Relaxed structures: P63/mmc AuSn(10-10) on Pnma SrZrO3(010)

4 cells of AuSn(10-10) on 3 of SrZrO3(010), with [0001] along [001]; the film is strained by +3.5% and +0.8% in the plane and −2.8% along its normal. The learned potential PET-MAD placed the film on the substrate, for up to three pairs of terminations. DFT then relaxed up to 6 Å on each side of the interface, with the rest of the substrate held and the rest of the film rigid, and the same atoms of each slab alone.

The interface (32 Au, 90 O, 32 Sn, 30 Sr and 30 Zr atoms), relaxed in r2SCAN+rVV10:
214
Lattice="5.782 0 0 0 17.4774 0 0 0 48" pbc="T T F"
O 5.402 5.648 7.25
O 5.402 11.474 7.25
O 5.402 17.3 7.25
O 3.272 2.736 7.251
O 3.272 8.562 7.251
O 3.272 14.388 7.251
Sr 3.007 0.238 7.395
Sr 5.671 3.154 7.399
Sr 3.007 6.064 7.395
Sr 5.671 8.98 7.399
Sr 3.007 11.89 7.395
Sr 5.671 14.806 7.399
O 1.163 1.737 8.997
O 1.73 4.651 8.996
O 1.163 7.563 8.997
O 1.73 10.476 8.996
O 1.163 13.389 8.997
O 1.73 16.302 8.996
Zr 0.014 0.02 9.251
Zr 2.879 2.931 9.251
Zr 0.014 5.846 9.251
Zr 2.879 8.757 9.251
Zr 0.014 11.671 9.251
Zr 2.879 14.583 9.251
O 4.058 1.171 9.552
O 4.616 4.085 9.553
O 4.058 6.997 9.552
O 4.616 9.91 9.553
O 4.058 12.823 9.552
O 4.616 15.736 9.553
O 0.414 0.118 11.347
O 2.478 3.032 11.348
O 0.414 5.944 11.347
O 2.478 8.858 11.348
O 0.414 11.77 11.347
O 2.478 14.684 11.348
Sr 5.761 2.729 11.362
Sr 2.914 5.641 11.361
Sr 5.761 8.555 11.362
Sr 2.914 11.466 11.361
Sr 5.761 14.38 11.362
Sr 2.914 17.292 11.361
O 4.118 1.238 13.073
O 4.555 4.151 13.073
O 4.118 7.064 13.073
O 4.555 9.977 13.073
O 4.118 12.89 13.073
O 4.555 15.803 13.073
Zr 0 0 13.386
Zr 2.891 2.913 13.386
Zr 0 5.826 13.386
Zr 2.891 8.739 13.386
Zr 0 11.652 13.386
Zr 2.891 14.565 13.386
O 1.227 1.675 13.699
O 1.664 4.588 13.699
O 1.227 7.501 13.699
O 1.664 10.413 13.699
O 1.227 13.326 13.699
O 1.664 16.239 13.699
Sr 2.855 0.178 15.436
O 3.312 2.806 15.436
Sr 0.036 3.091 15.436
O 5.361 5.718 15.436
Sr 2.855 6.004 15.436
O 3.312 8.631 15.436
Sr 0.036 8.917 15.436
O 5.361 11.544 15.436
Sr 2.855 11.83 15.436
O 3.312 14.457 15.436
Sr 0.036 14.742 15.436
O 5.361 17.37 15.436
O 1.227 1.675 17.174
O 1.664 4.588 17.174
O 1.227 7.501 17.174
O 1.664 10.413 17.174
O 1.227 13.326 17.174
O 1.664 16.239 17.174
Zr 0 0 17.487
Zr 2.891 2.913 17.487
Zr 0 5.826 17.487
Zr 2.891 8.739 17.487
Zr 0 11.652 17.487
Zr 2.891 14.565 17.487
O 4.118 1.238 17.8
O 4.555 4.151 17.8
O 4.118 7.064 17.8
O 4.555 9.977 17.8
O 4.118 12.89 17.8
O 4.555 15.803 17.8
O 0.42 0.107 19.538
Sr 5.746 2.735 19.538
O 2.47 3.02 19.538
Sr 2.927 5.648 19.538
O 0.42 5.933 19.538
Sr 5.746 8.561 19.538
O 2.47 8.846 19.538
Sr 2.927 11.474 19.538
O 0.42 11.759 19.538
Sr 5.746 14.387 19.538
O 2.47 14.672 19.538
Sr 2.927 17.3 19.538
O 4.527 4.171 21.244
O 4.116 7.075 21.232
O 4.146 12.91 21.244
O 4.556 15.814 21.232
O 4.127 1.249 21.39
O 4.546 9.988 21.39
Zr 2.858 2.906 21.583
Zr 5.765 5.811 21.563
Zr 2.856 8.702 21.581
Zr 0.033 11.645 21.583
Zr 2.908 14.55 21.563
Zr 0.034 17.441 21.581
O 1.623 4.602 21.838
O 1.175 7.514 21.83
O 1.268 13.341 21.838
O 1.715 16.253 21.83
O 1.216 1.679 21.912
O 1.674 10.418 21.912
O 3.243 3.194 23.607
O 3.242 8.426 23.607
O 5.429 11.932 23.607
O 5.43 17.165 23.607
Sr 5.749 3.046 23.665
Sr 2.841 5.847 23.69
O 5.369 5.803 23.695
Sr 5.728 8.714 23.663
Sr 2.923 11.785 23.665
O 3.303 14.541 23.695
Sr 0.049 14.585 23.689
Sr 2.944 17.453 23.663
O 1.451 1.474 25.078
O 1.439 10.213 25.078
O 4.357 1.483 25.342
O 1.421 7.31 25.344
O 4.316 10.222 25.343
O 1.469 16.049 25.343
O 1.439 4.382 25.358
O 1.451 13.121 25.357
Zr 0.043 0.086 25.543
Zr 2.847 8.825 25.543
Zr 2.857 2.862 25.558
Zr 0.033 11.601 25.557
Zr 0.068 5.847 25.693
Zr 2.822 14.586 25.692
O 4.356 4.322 25.995
O 4.359 7.369 25.983
O 4.315 13.06 25.995
O 4.312 16.109 25.983
Sn 4.52 3.78 28.086
Sn 4.525 7.934 28.07
Sn 4.147 12.518 28.085
Sn 4.141 16.674 28.07
Au 0.041 1.346 28.699
Au 2.833 1.631 28.651
Au 2.844 10.084 28.695
Au 0.052 10.368 28.657
Au 0.279 5.857 28.826
Au 2.606 14.596 28.824
Au 3.004 5.86 29.251
Au 5.663 14.599 29.251
Sn 1.469 3.603 30.094
Sn 1.464 8.108 30.097
Sn 1.415 12.342 30.094
Sn 1.42 16.846 30.097
Sn 4.328 1.476 31.266
Sn 4.334 10.215 31.267
Sn 4.488 5.846 31.526
Sn 4.176 14.585 31.524
Au 0.014 3.587 32.569
Au 2.905 3.666 32.559
Au 2.904 8.026 32.56
Au 0.013 8.105 32.572
Au 2.867 12.326 32.572
Au 5.758 12.405 32.556
Au 2.869 16.842 32.575
Au 5.76 16.765 32.557
Sn 1.44 1.477 33.736
Sn 1.44 5.846 33.736
Sn 1.44 10.216 33.736
Sn 1.44 14.585 33.736
Sn 4.333 3.66 35.036
Sn 4.333 8.029 35.036
Sn 4.333 12.398 35.036
Sn 4.333 16.768 35.036
Au 0 1.476 36.21
Au 2.889 1.477 36.21
Au 0 5.846 36.21
Au 2.889 5.846 36.21
Au 0 10.215 36.21
Au 2.889 10.215 36.21
Au 0 14.584 36.21
Au 2.889 14.585 36.21
Sn 1.442 3.662 37.298
Sn 1.442 8.031 37.298
Sn 1.442 12.401 37.298
Sn 1.442 16.77 37.298
Sn 4.338 1.485 38.728
Sn 4.338 5.854 38.728
Sn 4.338 10.224 38.728
Sn 4.338 14.593 38.728
Au 2.899 3.672 39.755
Au 5.77 3.669 39.76
Au 2.899 8.041 39.755
Au 5.77 8.039 39.76
Au 2.899 12.411 39.755
Au 5.77 12.408 39.76
Au 2.899 16.78 39.755
Au 5.77 16.777 39.76
Sn 1.445 1.488 40.834
Sn 1.445 5.857 40.834
Sn 1.445 10.227 40.834
Sn 1.445 14.596 40.834

The strained slab of P63/mmc AuSn(10-10) alone (32 Au and 32 Sn atoms), relaxed in r2SCAN+rVV10:
64
Lattice="5.782 0 0 0 17.4774 0 0 0 25.92" pbc="T T F"
Sn 4.332 3.716 6.47
Sn 4.332 8.086 6.472
Sn 4.332 12.455 6.471
Sn 4.332 16.825 6.471
Au 2.881 1.529 7.604
Au 5.781 1.528 7.607
Au 2.88 5.898 7.604
Au 5.779 5.897 7.606
Au 2.88 10.265 7.605
Au 5.78 10.268 7.607
Au 2.881 14.636 7.604
Au 5.781 14.637 7.607
Sn 1.44 3.709 8.598
Sn 1.438 8.078 8.598
Sn 1.441 12.448 8.598
Sn 1.442 16.817 8.598
Sn 4.328 1.476 10.02
Sn 4.327 5.846 10.02
Sn 4.327 10.215 10.02
Sn 4.329 14.584 10.02
Au 0.009 3.66 11.141
Au 2.866 3.659 11.143
Au 0.009 8.028 11.141
Au 2.866 8.028 11.142
Au 0.009 12.397 11.141
Au 2.866 12.399 11.142
Au 0.01 16.767 11.141
Au 2.866 16.767 11.142
Sn 1.436 1.469 12.3
Sn 1.436 5.838 12.3
Sn 1.436 10.208 12.3
Sn 1.436 14.577 12.3
Sn 4.328 3.652 13.601
Sn 4.328 8.021 13.601
Sn 4.328 12.391 13.601
Sn 4.328 16.76 13.601
Au 2.885 1.469 14.774
Au 5.777 1.468 14.774
Au 2.885 5.838 14.774
Au 5.777 5.838 14.774
Au 2.885 10.207 14.774
Au 5.777 10.207 14.774
Au 2.885 14.577 14.774
Au 5.777 14.577 14.774
Sn 1.438 3.654 15.862
Sn 1.438 8.024 15.862
Sn 1.438 12.393 15.862
Sn 1.438 16.762 15.862
Sn 4.334 1.477 17.293
Sn 4.334 5.846 17.293
Sn 4.334 10.216 17.293
Sn 4.334 14.585 17.293
Au 2.894 3.664 18.319
Au 5.765 3.661 18.324
Au 2.894 8.034 18.319
Au 5.765 8.031 18.324
Au 2.894 12.403 18.319
Au 5.765 12.4 18.324
Au 2.894 16.772 18.319
Au 5.765 16.77 18.324
Sn 1.44 1.48 19.399
Sn 1.44 5.849 19.399
Sn 1.44 10.219 19.399
Sn 1.44 14.588 19.399

The interface (32 Au, 90 O, 32 Sn, 30 Sr and 30 Zr atoms), relaxed in r2SCAN+rVV10:
214
Lattice="5.782 0 0 0 17.4774 0 0 0 48" pbc="T T F"
O 4.189 1.306 7.084
O 4.484 4.22 7.078
O 4.189 7.132 7.084
O 4.484 10.046 7.078
O 4.189 12.958 7.084
O 4.484 15.871 7.078
Zr 5.714 0.023 7.356
Zr 2.957 2.938 7.356
Zr 5.714 5.849 7.356
Zr 2.957 8.763 7.356
Zr 5.714 11.675 7.356
Zr 2.957 14.589 7.356
O 1.35 1.535 7.579
O 1.542 4.449 7.581
O 1.35 7.361 7.579
O 1.542 10.275 7.581
O 1.35 13.187 7.579
O 1.542 16.101 7.581
Sr 2.829 0.134 9.2
Sr 0.061 3.045 9.198
Sr 2.829 5.96 9.2
Sr 0.061 8.871 9.198
Sr 2.829 11.786 9.2
Sr 0.061 14.697 9.198
O 3.302 2.832 9.31
O 5.373 5.743 9.31
O 3.302 8.658 9.31
O 5.373 11.568 9.31
O 3.302 14.484 9.31
O 5.373 17.394 9.31
O 1.225 1.672 11.036
O 1.665 4.585 11.038
O 1.225 7.498 11.036
O 1.665 10.411 11.038
O 1.225 13.323 11.036
O 1.665 16.237 11.038
Zr 2.884 2.901 11.368
Zr 0.005 5.813 11.368
Zr 2.884 8.727 11.368
Zr 0.005 11.639 11.368
Zr 2.884 14.553 11.368
Zr 0.005 17.465 11.368
O 4.118 1.238 11.667
O 4.555 4.151 11.667
O 4.118 7.064 11.667
O 4.555 9.977 11.667
O 4.118 12.89 11.667
O 4.555 15.803 11.667
O 0.42 0.107 13.405
Sr 5.746 2.735 13.405
O 2.47 3.02 13.405
Sr 2.927 5.648 13.405
O 0.42 5.933 13.405
Sr 5.746 8.561 13.405
O 2.47 8.846 13.405
Sr 2.927 11.474 13.405
O 0.42 11.759 13.405
Sr 5.746 14.387 13.405
O 2.47 14.672 13.405
Sr 2.927 17.3 13.405
O 4.118 1.238 15.143
O 4.555 4.151 15.143
O 4.118 7.064 15.143
O 4.555 9.977 15.143
O 4.118 12.89 15.143
O 4.555 15.803 15.143
Zr 0 0 15.456
Zr 2.891 2.913 15.456
Zr 0 5.826 15.456
Zr 2.891 8.739 15.456
Zr 0 11.652 15.456
Zr 2.891 14.565 15.456
O 1.227 1.675 15.768
O 1.664 4.588 15.768
O 1.227 7.501 15.768
O 1.664 10.413 15.768
O 1.227 13.326 15.768
O 1.664 16.239 15.768
Sr 2.855 0.178 17.506
O 3.312 2.806 17.506
Sr 0.036 3.091 17.506
O 5.361 5.718 17.506
Sr 2.855 6.004 17.506
O 3.312 8.631 17.506
Sr 0.036 8.917 17.506
O 5.361 11.544 17.506
Sr 2.855 11.83 17.506
O 3.312 14.457 17.506
Sr 0.036 14.742 17.506
O 5.361 17.37 17.506
O 1.227 1.675 19.244
O 1.664 4.588 19.244
O 1.227 7.501 19.244
O 1.664 10.413 19.244
O 1.227 13.326 19.244
O 1.664 16.239 19.244
Zr 0 0 19.557
Zr 2.891 2.913 19.557
Zr 0 5.826 19.557
Zr 2.891 8.739 19.557
Zr 0 11.652 19.557
Zr 2.891 14.565 19.557
O 4.118 1.238 19.87
O 4.555 4.151 19.87
O 4.118 7.064 19.87
O 4.555 9.977 19.87
O 4.118 12.89 19.87
O 4.555 15.803 19.87
O 0.448 0.111 21.569
Sr 5.755 2.723 21.612
O 2.488 3.051 21.625
Sr 2.912 5.642 21.601
O 0.391 5.93 21.644
Sr 5.757 8.568 21.598
O 2.464 8.833 21.61
Sr 2.922 11.483 21.576
O 0.435 11.794 21.586
Sr 5.764 14.394 21.577
O 2.474 14.654 21.603
Sr 2.927 17.3 21.575
O 4.1 1.215 23.31
O 4.59 9.953 23.314
O 4.093 12.882 23.343
O 4.578 15.793 23.317
O 4.558 4.126 23.403
O 4.054 7.039 23.41
Zr 2.924 14.587 23.618
Zr 0.03 0.013 23.661
Zr 2.897 2.882 23.69
Zr 5.738 5.831 23.692
Zr 2.905 8.819 23.657
Zr 0.019 11.706 23.694
O 1.186 1.734 23.895
O 1.719 10.483 23.92
O 1.716 16.254 23.896
O 1.643 4.583 24.039
O 1.183 7.534 24.021
O 1.239 13.387 24.029
Sr 2.738 6.186 25.514
Sr 3.054 0.001 25.569
O 5.348 11.479 25.609
Sr 2.975 11.947 25.562
O 5.457 17.321 25.612
O 3.334 2.547 25.739
Sr 0.03 3.029 25.656
O 3.259 8.758 25.727
Sr 0.016 9.074 25.69
O 3.353 14.577 25.734
Sr 0.125 14.883 25.727
O 5.275 5.66 25.754
Sn 4.788 5.735 27.846
Sn 3.176 2.316 27.946
Sn 3.184 9.584 27.853
Sn 3.333 14.592 27.926
Au 2.235 4.788 28.369
Au 2.174 12.202 28.815
Au 2.292 17.045 28.759
Au 5.216 8.174 28.919
Au 5.516 3.392 28.972
Au 5.058 12.506 28.965
Au 5.143 16.465 28.966
Au 2.119 7.551 29.192
Sn 0.644 10.277 30.149
Sn 0.851 14.495 30.116
Sn 0.583 1.179 30.209
Sn 0.632 5.662 30.471
Sn 3.597 3.609 31.306
Sn 3.69 7.982 31.434
Sn 3.649 12.331 31.395
Sn 3.642 16.761 31.363
Au 2.158 1.433 32.556
Au 2.163 10.158 32.599
Au 2.203 14.531 32.614
Au 5.079 14.548 32.613
Au 5.035 1.44 32.692
Au 2.207 5.787 32.695
Au 5.057 10.179 32.657
Au 5.017 5.774 32.776
Sn 0.72 3.609 33.806
Sn 0.72 7.979 33.806
Sn 0.72 12.348 33.806
Sn 0.72 16.717 33.806
Sn 3.612 1.423 35.106
Sn 3.612 5.792 35.106
Sn 3.612 10.162 35.106
Sn 3.612 14.531 35.106
Au 2.168 3.609 36.28
Au 5.061 3.609 36.28
Au 2.168 7.979 36.28
Au 5.061 7.978 36.28
Au 2.168 12.348 36.28
Au 5.061 12.348 36.28
Au 2.168 16.717 36.28
Au 5.061 16.717 36.28
Sn 0.722 1.425 37.368
Sn 0.722 5.794 37.368
Sn 0.722 10.164 37.368
Sn 0.722 14.533 37.368
Sn 3.618 3.617 38.798
Sn 3.618 7.987 38.798
Sn 3.618 12.356 38.798
Sn 3.618 16.726 38.798
Au 2.178 1.435 39.825
Au 5.049 1.432 39.83
Au 2.178 5.805 39.825
Au 5.049 5.802 39.83
Au 2.178 10.174 39.825
Au 5.049 10.171 39.83
Au 2.178 14.543 39.825
Au 5.049 14.54 39.83
Sn 0.724 3.62 40.905
Sn 0.724 7.99 40.905
Sn 0.724 12.359 40.905
Sn 0.724 16.729 40.905
